Relaxed structures from a DFT study of Te on N's site at the I1 stacking fault on (0001) in AlN (P63mc)

They can include metastable forms and reference structures, such as a clean host or a free molecule. Learned potentials proposed many of the starting structures, and made any amorphous part.

A guest at one site (Al132N131Te, charge +1), relaxed in r2SCAN:
264
Lattice="9.3213 -5.3817 0 0 10.7633 0 -1.5536 0.8969 27.4203" pbc="T T T"
N 4.659 -2.689 1.878
N 7.77 -2.691 1.882
N 0.003 0.001 1.883
N 3.106 0.001 1.883
N 6.213 0.001 1.878
N 1.554 2.689 1.883
N 4.66 2.69 1.882
N 7.771 2.692 1.878
N 0.001 5.38 1.879
N 3.108 5.379 1.878
N 6.217 5.383 1.879
N 1.554 8.075 1.882
Al 7.77 -4.486 2.466
Al 3.108 -1.791 2.466
Al 6.215 -1.793 2.458
Al 1.554 0.897 2.471
Al 4.66 0.896 2.466
Al 7.768 0.897 2.458
Al 0.003 3.587 2.466
Al 3.106 3.587 2.466
Al 6.215 3.588 2.457
Al 1.554 6.278 2.457
Al 4.661 6.279 2.458
Al 0.001 8.972 2.466
N 7.772 -4.487 4.367
N 3.109 -1.789 4.367
N 6.215 -1.794 4.352
N 1.554 0.897 4.374
N 4.658 0.894 4.367
N 7.768 0.897 4.352
N 0.005 3.587 4.367
N 3.104 3.587 4.367
N 6.215 3.588 4.351
N 1.554 6.279 4.351
N 4.661 6.279 4.352
N 0 8.974 4.367
Al 4.666 -2.692 4.934
Al 7.765 -2.689 4.933
Al 6.219 -0.003 4.934
Al 4.665 2.693 4.933
Al 7.764 2.689 4.934
Al 0.001 5.386 4.934
Al 3.107 5.386 4.934
Al 6.211 5.379 4.934
Al 1.554 8.069 4.933
Al 0.003 0.001 4.955
Al 3.106 0.001 4.955
Al 1.554 2.689 4.955
N 4.668 -2.694 6.831
N 7.762 -2.687 6.827
N 6.221 -0.004 6.831
N 4.668 2.695 6.827
N 7.762 2.688 6.831
N 0.001 5.389 6.831
N 3.108 5.389 6.831
N 6.209 5.378 6.831
N 1.554 8.065 6.827
N 0.005 0.003 6.874
N 3.103 0.003 6.874
N 1.554 2.686 6.874
Al 6.212 -1.792 7.421
Al 4.682 0.907 7.402
Al 7.769 0.897 7.419
Al -0.018 3.601 7.402
Al 3.126 3.601 7.402
Al 6.218 3.59 7.421
Al 1.554 6.276 7.421
Al 4.661 6.279 7.419
Al 7.748 6.289 7.402
Al -0.001 8.947 7.402
Al 3.109 8.947 7.402
Al 1.554 0.897 7.457
N 6.21 -1.791 9.324
N 4.697 0.912 9.293
N 7.769 0.897 9.321
N -0.03 3.611 9.293
N 3.138 3.611 9.293
N 6.22 3.591 9.324
N 1.554 6.273 9.324
N 4.661 6.279 9.321
N 7.733 6.294 9.293
N -0.004 8.932 9.293
N 3.113 8.932 9.293
N 1.554 0.897 9.455
Al 3.205 -0.056 9.821
Al 1.554 2.803 9.821
Al -0.097 10.707 9.821
Al 7.761 -2.686 9.908
Al 6.229 -0.002 9.913
Al 4.669 2.695 9.908
Al 7.76 2.68 9.913
Al -0.004 5.395 9.913
Al 3.113 5.395 9.913
Al 6.201 5.38 9.913
Al 1.554 8.064 9.908
Al 4.67 8.062 9.913
N 3.183 -0.043 11.7
Al 1.554 0.897 11.671
N 1.554 2.778 11.7
N -0.075 10.72 11.7
N 4.671 -2.696 11.815
N 7.774 -2.694 11.818
N 6.225 -0.005 11.816
N 4.656 2.688 11.818
N 7.759 2.685 11.815
N 0.001 5.393 11.816
N 3.108 5.393 11.815
N 6.205 5.377 11.815
N 1.554 8.079 11.818
Al 6.217 -1.795 12.413
Al 4.674 0.894 12.401
Al 7.769 0.897 12.403
Al -0.003 3.6 12.401
Al 3.112 3.6 12.401
Al 6.213 3.587 12.413
Al 1.554 6.281 12.413
Al 4.661 6.279 12.403
Al 7.756 6.276 12.401
Al -0.008 8.96 12.401
Al 3.117 8.96 12.401
Te 1.554 0.897 14.15
N 6.206 -1.788 14.339
N 4.765 0.901 14.337
N 7.769 0.897 14.315
N 6.224 3.593 14.339
N -0.054 3.676 14.337
N 3.163 3.676 14.337
N 1.554 6.268 14.339
N 4.661 6.279 14.315
N 7.664 6.282 14.337
N -0.048 8.878 14.337
N 3.157 8.878 14.337
Al 7.72 -0.841 14.948
Al 6.287 1.809 14.948
Al 4.71 4.54 14.948
Al -0.023 7.106 14.948
Al 3.131 7.106 14.948
Al 6.143 7.19 14.948
Al 4.659 -0.895 14.963
Al 1.554 4.482 14.963
Al 7.771 4.486 14.963
Al -0.36 2.002 15.086
Al 3.469 2.002 15.086
Al 1.554 9.45 15.086
N 4.657 -0.894 16.862
N 7.759 -0.889 16.851
N -0.054 1.826 16.916
N 3.162 1.826 16.916
N 6.226 1.798 16.851
N 1.554 4.48 16.862
N 4.671 4.492 16.851
N 7.773 4.488 16.862
N -0.001 7.164 16.851
N 3.11 7.164 16.851
N 6.204 7.18 16.851
N 1.554 9.804 16.916
Al 1.554 0.897 17.413
Al 6.213 -1.792 17.461
Al 4.692 0.888 17.496
Al 7.768 0.897 17.468
Al -0.006 3.62 17.496
Al 3.115 3.62 17.496
Al 6.217 3.589 17.461
Al 1.554 6.277 17.461
Al 4.661 6.279 17.468
Al 7.738 6.269 17.496
Al -0.023 8.948 17.496
Al 3.132 8.948 17.496
N 1.554 0.897 19.321
N 3.118 -1.8 19.373
N 6.217 -1.795 19.354
N 4.672 0.891 19.373
N 7.768 0.897 19.357
N 0 3.6 19.373
N 3.108 3.6 19.373
N 6.212 3.587 19.354
N 1.554 6.282 19.354
N 4.661 6.279 19.357
N 7.758 6.273 19.373
N -0.01 8.963 19.373
Al 1.554 -0.894 19.944
Al 0.003 1.793 19.943
Al 3.106 1.793 19.944
Al 6.211 -3.585 19.965
Al 4.668 -0.901 19.969
Al 7.764 -0.894 19.965
Al 6.219 1.797 19.965
Al 1.554 4.493 19.969
Al 4.666 4.487 19.965
Al 7.762 4.481 19.969
Al 0.001 7.171 19.965
Al 3.108 7.171 19.965
N 1.554 -0.895 21.837
N 0.002 1.793 21.837
N 3.106 1.793 21.837
N 6.213 -3.586 21.851
N 4.663 -0.898 21.853
N 7.766 -0.896 21.851
N 6.217 1.796 21.851
N 1.554 4.487 21.853
N 4.664 4.486 21.851
N 7.767 4.484 21.853
N 0.001 7.173 21.851
N 3.107 7.173 21.851
Al 7.77 -4.483 22.44
Al 3.106 -1.793 22.44
Al 6.215 -1.794 22.45
Al 1.554 0.897 22.438
Al 4.66 0.898 22.44
Al 7.769 0.897 22.448
Al 0 3.586 22.44
Al 3.108 3.586 22.44
Al 6.215 3.588 22.45
Al 1.554 6.279 22.45
Al 4.662 6.279 22.448
Al 0.003 8.97 22.44
N 7.77 -4.484 24.331
N 3.107 -1.793 24.332
N 6.215 -1.794 24.338
N 1.554 0.897 24.329
N 4.66 0.898 24.332
N 7.769 0.897 24.337
N 0 3.587 24.331
N 3.108 3.587 24.332
N 6.215 3.588 24.338
N 1.554 6.279 24.338
N 4.662 6.279 24.337
N 0.002 8.97 24.332
Al 6.216 -3.588 24.926
Al 1.554 -0.896 24.924
Al 4.661 -0.896 24.924
Al 7.77 -0.898 24.926
Al 0.001 1.794 24.924
Al 3.107 1.794 24.924
Al 6.214 1.794 24.926
Al 1.554 4.483 24.924
Al 4.66 4.484 24.927
Al 7.77 4.486 24.924
Al 0.001 7.177 24.927
Al 3.108 7.177 24.926
N 6.217 -3.588 26.819
N 1.554 -0.895 26.817
N 4.662 -0.897 26.818
N 7.77 -0.898 26.819
N 0.001 1.794 26.817
N 3.106 1.794 26.817
N 6.214 1.794 26.819
N 1.554 4.484 26.817
N 4.66 4.484 26.82
N 7.769 4.486 26.817
N 0.001 7.177 26.82
N 3.108 7.176 26.819
Al 3.107 -1.793 27.404
Al 6.216 -1.794 27.405
Al -1.551 0.898 27.407
Al 1.553 0.898 27.406
Al 4.66 0.898 27.404
Al 0.001 3.587 27.407
Al 3.107 3.587 27.406
Al 6.216 3.589 27.403
Al -1.553 6.278 27.404
Al 1.554 6.278 27.403
Al 4.662 6.279 27.404
Al 0.001 8.971 27.406

A guest at one site (Al132N131Te, charge +1), relaxed in r2SCAN:
264
Lattice="9.3213 -5.3817 0 0 10.7633 0 -1.5536 0.8969 27.4203" pbc="T T T"
N 4.661 -2.691 1.865
N 7.771 -2.688 1.878
N 0.004 0.001 1.878
N 3.104 0.001 1.878
N 6.214 0 1.863
N 1.554 2.691 1.885
N 4.658 2.693 1.878
N 7.768 2.691 1.865
N -0.001 5.378 1.878
N 3.109 5.378 1.878
N 6.215 5.382 1.863
N 1.554 8.072 1.863
Al 6.211 -1.791 2.446
Al 4.664 0.895 2.445
Al 7.764 0.898 2.446
Al 6.218 3.591 2.446
Al 1.554 6.282 2.444
Al 4.666 6.28 2.446
Al 7.765 6.277 2.444
Al 0.001 8.965 2.446
Al 3.107 8.965 2.446
Al 1.554 0.899 2.466
Al 0.002 3.587 2.466
Al 3.106 3.587 2.466
N 6.208 -1.79 4.343
N 4.668 0.893 4.338
N 7.761 0.9 4.343
N 6.221 3.592 4.343
N 1.554 6.286 4.338
N 4.668 6.282 4.343
N 7.762 6.275 4.338
N 0.001 8.962 4.343
N 3.107 8.962 4.343
N 1.554 0.901 4.383
N 0.004 3.586 4.383
N 3.104 3.586 4.383
Al 4.661 -2.691 4.931
Al 7.748 -2.701 4.913
Al 3.126 -0.013 4.913
Al 6.216 -0.001 4.933
Al 4.681 2.681 4.913
Al 7.768 2.691 4.931
Al -0.001 5.404 4.913
Al 3.109 5.404 4.913
Al 6.213 5.381 4.933
Al 1.554 8.074 4.933
Al -0.018 10.751 4.913
Al 1.554 2.691 4.963
N 4.661 -2.691 6.832
N 7.733 -2.705 6.804
N 3.137 -0.024 6.804
N 6.216 -0.001 6.838
N 4.696 2.677 6.804
N 7.768 2.691 6.832
N -0.005 5.419 6.804
N 3.113 5.419 6.804
N 6.213 5.381 6.838
N 1.554 8.074 6.838
N -0.029 10.74 6.804
N 1.554 2.691 6.947
Al 1.554 0.793 7.327
Al -0.09 3.64 7.327
Al 3.198 3.64 7.327
Al 6.201 -1.792 7.423
Al 4.664 0.895 7.423
Al 7.759 0.908 7.423
Al 6.229 3.59 7.423
Al 1.554 6.282 7.423
Al 4.67 6.289 7.423
Al 7.765 6.277 7.423
Al -0.004 8.956 7.423
Al 3.112 8.956 7.423
N 1.554 0.814 9.202
Al 1.554 2.691 9.212
N -0.071 3.629 9.202
N 3.179 3.629 9.202
N 7.786 -4.475 9.339
N 6.202 -1.785 9.325
N 4.644 0.907 9.339
N 7.754 0.903 9.325
N 6.227 3.597 9.325
N 1.554 6.258 9.339
N 4.675 6.285 9.325
N 0.002 8.954 9.325
N 3.106 8.954 9.325
Al 4.661 -2.691 9.914
Al 7.759 -2.673 9.911
Al 3.096 -0.017 9.911
Al 6.203 0.007 9.92
Al 4.67 2.709 9.911
Al 7.768 2.691 9.915
Al -0.02 5.38 9.911
Al 3.128 5.38 9.911
Al 6.227 5.388 9.92
Al 1.554 8.059 9.92
Al 0.012 10.746 9.911
Te 1.554 2.691 11.695
N 4.661 -2.691 11.819
N 7.669 -2.67 11.836
N 3.139 -0.096 11.836
N 6.193 0.012 11.83
N 4.76 2.712 11.836
N 7.768 2.691 11.819
N 6.236 5.394 11.83
N -0.067 5.457 11.836
N 3.175 5.457 11.836
N 1.554 8.048 11.83
N -0.031 10.667 11.836
Al 7.782 -4.477 12.43
Al 6.142 -1.768 12.435
Al 4.647 0.905 12.43
Al 7.709 0.947 12.435
Al 6.288 3.614 12.435
Al 1.554 6.262 12.43
Al 4.721 6.329 12.435
Al -0.013 8.893 12.435
Al 3.121 8.893 12.435
Al 1.554 0.479 12.61
Al -0.361 3.796 12.61
Al 3.469 3.796 12.61
N 7.78 -4.478 14.343
N 4.649 0.904 14.343
N 1.554 6.264 14.343
N 6.199 -1.778 14.352
N 1.554 0.831 14.445
N 7.746 0.902 14.352
N -0.057 3.621 14.445
N 3.165 3.621 14.445
N 6.23 3.604 14.352
N 4.683 6.284 14.352
N 0.007 8.948 14.352
N 3.101 8.948 14.352
Al 6.228 -3.573 14.968
Al 4.642 -0.893 14.968
Al 7.712 -0.865 15.039
Al -0.006 1.79 14.985
Al 3.114 1.79 14.985
Al 6.201 1.808 14.968
Al 1.554 4.492 14.985
Al 4.717 4.517 15.039
Al 7.787 4.489 14.968
Al -0.006 7.157 14.968
Al 3.114 7.157 14.968
Al 1.554 9.801 15.039
N 6.22 -3.582 16.861
N 4.653 -0.896 16.861
N 7.748 -0.886 16.903
N 0.001 1.794 16.871
N 3.107 1.794 16.871
N 6.209 1.8 16.861
N 1.554 4.484 16.871
N 4.681 4.496 16.903
N 7.776 4.486 16.861
N -0.003 7.168 16.861
N 3.111 7.168 16.861
N 1.554 9.843 16.903
Al 7.77 -4.484 17.469
Al 6.202 -1.793 17.479
Al 1.554 0.892 17.467
Al 4.659 0.898 17.469
Al 7.761 0.908 17.479
Al -0.004 3.59 17.467
Al 3.112 3.59 17.467
Al 6.228 3.588 17.479
Al 1.554 6.277 17.469
Al 4.668 6.289 17.479
Al -0.005 8.958 17.479
Al 3.113 8.958 17.479
N 6.21 -1.795 19.364
N 1.554 0.895 19.357
N 4.662 0.896 19.358
N 7.767 0.902 19.364
N -0.001 3.588 19.356
N 3.109 3.588 19.357
N 6.219 3.586 19.364
N 1.554 6.28 19.358
N 4.663 6.283 19.364
N 7.767 6.278 19.358
N -0.003 8.966 19.364
N 3.111 8.966 19.364
Al 6.216 -3.587 19.961
Al 4.66 -0.896 19.961
Al 7.767 -0.897 19.952
Al 0.001 1.794 19.952
Al 3.107 1.794 19.952
Al 6.213 1.794 19.961
Al 1.554 4.484 19.952
Al 4.662 4.485 19.953
Al 7.769 4.485 19.961
Al 0.001 7.174 19.961
Al 3.107 7.174 19.961
Al 1.554 9.865 19.953
N 6.216 -3.588 21.849
N 1.554 -0.898 21.844
N 4.661 -0.896 21.849
N 7.768 -0.897 21.843
N 0 1.794 21.843
N 3.108 1.794 21.843
N 6.214 1.794 21.849
N 1.554 4.484 21.843
N 4.661 4.485 21.844
N 7.769 4.485 21.849
N 0.001 7.174 21.849
N 3.107 7.174 21.849
Al 7.77 -4.484 22.439
Al 3.107 -1.794 22.438
Al 6.216 -1.793 22.438
Al 1.554 0.897 22.435
Al 4.66 0.898 22.439
Al 7.768 0.896 22.438
Al 0 3.588 22.435
Al 3.107 3.588 22.435
Al 6.214 3.588 22.438
Al 1.554 6.277 22.439
Al 4.662 6.278 22.439
Al 0.001 8.969 22.439
N 7.769 -4.484 24.331
N 3.107 -1.794 24.33
N 6.216 -1.794 24.33
N 1.553 0.898 24.328
N 4.66 0.897 24.332
N 7.769 0.896 24.33
N 0 3.588 24.329
N 3.107 3.588 24.328
N 6.215 3.588 24.33
N 1.554 6.277 24.331
N 4.662 6.278 24.331
N 0.001 8.969 24.331
Al 6.216 -3.587 24.918
Al 1.554 -0.896 24.916
Al 4.662 -0.898 24.916
Al 7.769 -0.898 24.919
Al 0.001 1.795 24.918
Al 3.106 1.795 24.918
Al 6.215 1.793 24.916
Al 1.553 4.483 24.918
Al 4.66 4.484 24.916
Al 7.768 4.486 24.916
Al 0 7.174 24.918
Al 3.107 7.175 24.916
N 6.216 -3.587 26.814
N 1.554 -0.895 26.81
N 4.663 -0.898 26.81
N 7.77 -0.898 26.815
N 0.001 1.796 26.814
N 3.106 1.795 26.814
N 6.217 1.793 26.81
N 1.552 4.483 26.814
N 4.659 4.483 26.81
N 7.768 4.487 26.81
N 0 7.173 26.814
N 3.106 7.175 26.81
Al 3.108 -1.794 27.39
Al 6.216 -1.793 27.398
Al -1.551 0.898 27.398
Al 1.552 0.898 27.398
Al 4.661 0.897 27.39
Al 7.768 0.895 27.398
Al 0.001 3.588 27.403
Al 3.106 3.589 27.398
Al 6.215 3.588 27.39
Al 1.554 6.276 27.398
Al 4.661 6.278 27.39
Al 0 8.97 27.39

A guest at one site (Al132N131Te, charge +1), relaxed in r2SCAN:
264
Lattice="9.3213 -5.3817 0 0 10.7633 0 -1.5536 0.8969 27.4203" pbc="T T T"
Al 7.769 -2.693 0.003
Al 0 -0.001 0.002
Al 3.106 -0.001 0.002
Al 6.213 -0.001 0.005
Al 1.553 2.689 0.002
Al 4.659 2.689 0.002
Al 7.768 2.69 0.005
Al 0 5.379 0.005
Al 3.107 5.379 0.005
Al 6.215 5.381 0.005
Al 1.553 8.073 0.002
Al 4.659 8.072 0.005
N 7.768 -2.693 1.894
N 0 0 1.893
N 3.106 -0.001 1.893
N 6.213 -0.001 1.895
N 1.553 2.689 1.893
N 4.66 2.689 1.893
N 7.768 2.69 1.895
N -0.001 5.379 1.895
N 3.107 5.38 1.895
N 6.215 5.381 1.895
N 1.553 8.072 1.893
N 4.66 8.071 1.895
Al 7.768 -4.486 2.483
Al 3.106 -1.794 2.481
Al 6.214 -1.795 2.481
Al 1.553 0.896 2.483
Al 4.659 0.896 2.481
Al 7.768 0.896 2.482
Al 0 3.586 2.483
Al 3.106 3.586 2.481
Al 6.214 3.587 2.481
Al 1.553 6.278 2.481
Al 4.66 6.277 2.482
Al 0 8.969 2.481
N 3.107 -1.794 4.373
N 6.215 -1.796 4.374
N 1.553 0.896 4.377
N 4.66 0.895 4.373
N 7.768 0.896 4.374
N 0 3.587 4.377
N 3.106 3.586 4.374
N 6.213 3.587 4.373
N 1.553 6.278 4.373
N 4.66 6.277 4.374
N 7.768 6.277 4.378
N 0 8.97 4.374
Al 7.767 -2.692 4.961
Al 3.108 -0.002 4.96
Al 6.214 -0.001 4.956
Al 1.553 2.69 4.961
Al 4.66 2.689 4.956
Al 7.767 2.69 4.956
Al 0 5.382 4.959
Al 3.106 5.38 4.956
Al 6.213 5.38 4.959
Al 1.553 8.072 4.956
Al 4.661 8.071 4.956
Al 0 10.762 4.961
N 6.215 -0.002 6.849
N 4.659 2.689 6.85
N 7.767 2.691 6.849
N 3.106 5.38 6.849
N 1.553 8.072 6.85
N 4.661 8.071 6.849
N 7.767 -2.692 6.858
N 3.109 -0.003 6.856
N 1.554 2.69 6.858
N 0 5.383 6.856
N 6.211 5.379 6.856
N 0 10.762 6.858
Al 6.21 -1.793 7.433
Al 1.556 0.894 7.433
Al 4.665 0.897 7.432
Al 7.764 0.899 7.431
Al 0 3.59 7.433
Al 3.11 3.588 7.433
Al 6.213 3.582 7.432
Al 1.557 6.281 7.432
Al 4.656 6.279 7.431
Al 7.765 6.276 7.433
Al 0 8.964 7.433
Al 3.108 8.964 7.432
N 6.21 -1.793 9.332
N 1.56 0.892 9.335
N 4.67 0.897 9.328
N 7.761 0.903 9.328
N 0 3.594 9.335
N 3.111 3.589 9.332
N 6.21 3.577 9.328
N 1.559 6.285 9.328
N 4.651 6.279 9.328
N 7.761 6.273 9.335
N 0 8.963 9.332
N 3.11 8.959 9.328
Al 7.762 -2.689 9.894
Al 3.126 -0.013 9.889
Al 6.218 -0.001 9.918
Al 1.558 2.693 9.894
Al 4.658 2.686 9.919
Al 7.765 2.693 9.918
Al 0 5.403 9.889
Al 3.102 5.381 9.918
Al 6.194 5.369 9.889
Al 1.556 8.075 9.919
Al 4.662 8.067 9.918
Al 0 10.756 9.894
N 7.77 -2.693 11.796
N 0 0.001 11.796
N 3.148 -0.025 11.779
N 6.228 -0.006 11.825
N 1.551 2.688 11.796
N 4.649 2.679 11.825
N 7.764 2.704 11.825
N 0 5.428 11.779
N 3.092 5.376 11.825
N 6.172 5.357 11.779
N 1.557 8.086 11.825
N 4.671 8.061 11.825
Al 1.604 0.866 12.296
Al 0 3.646 12.296
Al 7.716 6.248 12.296
Al 3.122 -1.8 12.403
Al 6.222 -1.8 12.41
Al 4.672 0.885 12.403
Al 7.771 0.911 12.403
Al 3.098 3.582 12.41
Al 6.198 3.582 12.403
Al 1.549 6.293 12.403
Al 4.648 6.266 12.403
Al 0 8.978 12.41
N 1.607 0.864 14.198
N 0 3.649 14.198
N 7.713 6.246 14.198
N 3.125 -1.797 14.322
N 6.232 -1.805 14.342
N 4.671 0.881 14.322
N 7.775 0.912 14.322
N 3.089 3.576 14.342
N 6.196 3.585 14.322
N 1.546 6.293 14.322
N 4.65 6.263 14.322
N 0 8.989 14.342
Al 0 1.793 14.38
Al 1.573 -0.897 14.914
Al 4.675 -0.907 14.934
Al 7.778 -0.882 14.914
Al 3.116 1.775 14.914
Al 6.214 1.793 14.914
Al 1.542 4.5 14.914
Al 4.645 4.475 14.934
Al 7.747 4.485 14.914
Al 0 7.191 14.934
Al 3.107 7.174 14.914
Al 6.205 7.156 14.914
N 4.681 -0.91 16.849
N 7.735 -0.801 16.842
Te 0 1.793 16.79
N 3.207 1.772 16.842
N 6.214 1.793 16.817
N 7.7 4.407 16.842
N 4.639 4.471 16.849
N 1.586 4.58 16.842
N 0 7.198 16.849
N 3.107 7.174 16.817
N 6.114 7.154 16.842
N 1.621 9.788 16.842
Al 6.231 -1.805 17.449
Al 4.738 0.875 17.44
Al 7.746 0.973 17.44
Al 6.157 3.529 17.44
Al 3.09 3.577 17.449
Al 4.582 6.257 17.44
Al 1.574 6.355 17.44
Al 3.163 8.911 17.44
Al 0 8.987 17.449
Al 1.943 0.671 17.623
Al 0 4.036 17.623
Al 7.378 6.053 17.623
N 4.671 0.891 19.346
N 7.766 0.908 19.346
N 6.204 3.579 19.346
N 1.555 6.289 19.346
N 4.649 6.273 19.346
N 3.116 8.961 19.346
N 6.222 -1.8 19.355
N 1.613 0.861 19.441
N 3.098 3.582 19.355
N 0 3.655 19.441
N 7.708 6.243 19.441
N 0 8.978 19.355
Al 0 1.793 19.937
Al 4.664 -0.901 19.957
Al 7.739 -0.873 20.005
Al 3.143 1.805 20.005
Al 6.214 1.793 19.965
Al 7.76 4.446 20.005
Al 1.582 4.509 20.005
Al 4.656 4.481 19.957
Al 0 7.179 19.957
Al 3.107 7.174 19.965
Al 6.177 7.187 20.005
Al 1.561 9.827 20.005
N 4.658 -0.897 21.849
N 0 1.793 21.834
N 4.663 4.485 21.849
N 0 7.172 21.849
N 7.754 -0.89 21.878
N 3.12 1.8 21.878
N 6.214 1.793 21.853
N 1.566 4.491 21.878
N 7.767 4.468 21.878
N 3.107 7.174 21.853
N 6.2 7.182 21.878
N 1.553 9.85 21.878
Al 1.554 0.895 22.448
Al 0 3.587 22.448
Al 7.767 6.277 22.448
Al 6.205 -1.79 22.473
Al 4.667 0.892 22.466
Al 7.767 0.903 22.466
Al 3.116 3.592 22.473
Al 6.208 3.583 22.466
Al 1.553 6.284 22.466
Al 4.654 6.274 22.466
Al 0 8.958 22.473
Al 3.113 8.965 22.466
N 7.768 -4.486 24.338
N 3.111 -1.796 24.35
N 1.553 0.896 24.338
N 4.663 0.893 24.35
N 7.768 0.9 24.35
N 0 3.586 24.338
N 6.21 3.585 24.35
N 1.552 6.281 24.35
N 4.657 6.275 24.35
N 6.211 -1.794 24.354
N 3.109 3.588 24.354
N 0 8.965 24.354
Al 1.554 -0.897 24.941
Al 7.769 -0.898 24.941
Al 0 1.793 24.938
Al 3.106 1.791 24.941
Al 6.214 1.793 24.949
Al 1.552 4.484 24.941
Al 7.766 4.485 24.941
Al 3.107 7.174 24.949
Al 6.214 7.173 24.941
Al 4.661 -0.898 24.951
Al 4.66 4.484 24.951
Al 0 7.174 24.951
N 1.554 -0.897 26.83
N 4.66 -0.898 26.836
N 7.768 -0.898 26.83
N -0.001 1.793 26.827
N 3.106 1.792 26.83
N 6.214 1.793 26.835
N 1.552 4.484 26.83
N 4.661 4.484 26.836
N 7.767 4.485 26.83
N 0 7.174 26.836
N 3.107 7.174 26.835
N 6.214 7.174 26.83
